Relaxed surfaces of PtSiS (Pca21)

Miller indices refer to the conventional cell with roughly a = 5.7 Å, b = 5.8 Å, c = 5.7 Å. A slab's termination, or an adsorbate's site, needn't be the most stable one. Unless it was free, the lattice is the bulk crystal's, which may come from another functional.

A (010) slab (8 Pt, 8 S and 8 Si atoms), relaxed in r2SCAN+rVV10:
24
Lattice="5.7308 0 0 0 5.7831 0 0 0 24.3057" pbc="T T F"
S 5.096 0.609 7.032
S 2.231 2.283 7.032
Pt 0.017 2.91 7.869
Pt 2.882 5.765 7.869
Si 3.476 3.489 8.373
Si 0.61 5.185 8.373
Si 3.512 0.632 10.008
Si 0.646 2.259 10.008
Pt 5.727 0.055 10.593
Pt 2.862 2.837 10.593
S 5.13 3.538 11.295
S 2.264 5.136 11.295
S 5.13 0.647 13.011
S 2.264 2.245 13.011
Pt 5.727 2.947 13.713
Pt 2.862 5.728 13.713
Si 3.512 3.524 14.297
Si 0.646 5.151 14.297
Si 3.476 0.598 15.932
Si 0.61 2.294 15.932
Pt 0.017 0.018 16.437
Pt 2.882 2.873 16.437
S 5.096 3.5 17.273
S 2.231 5.175 17.273
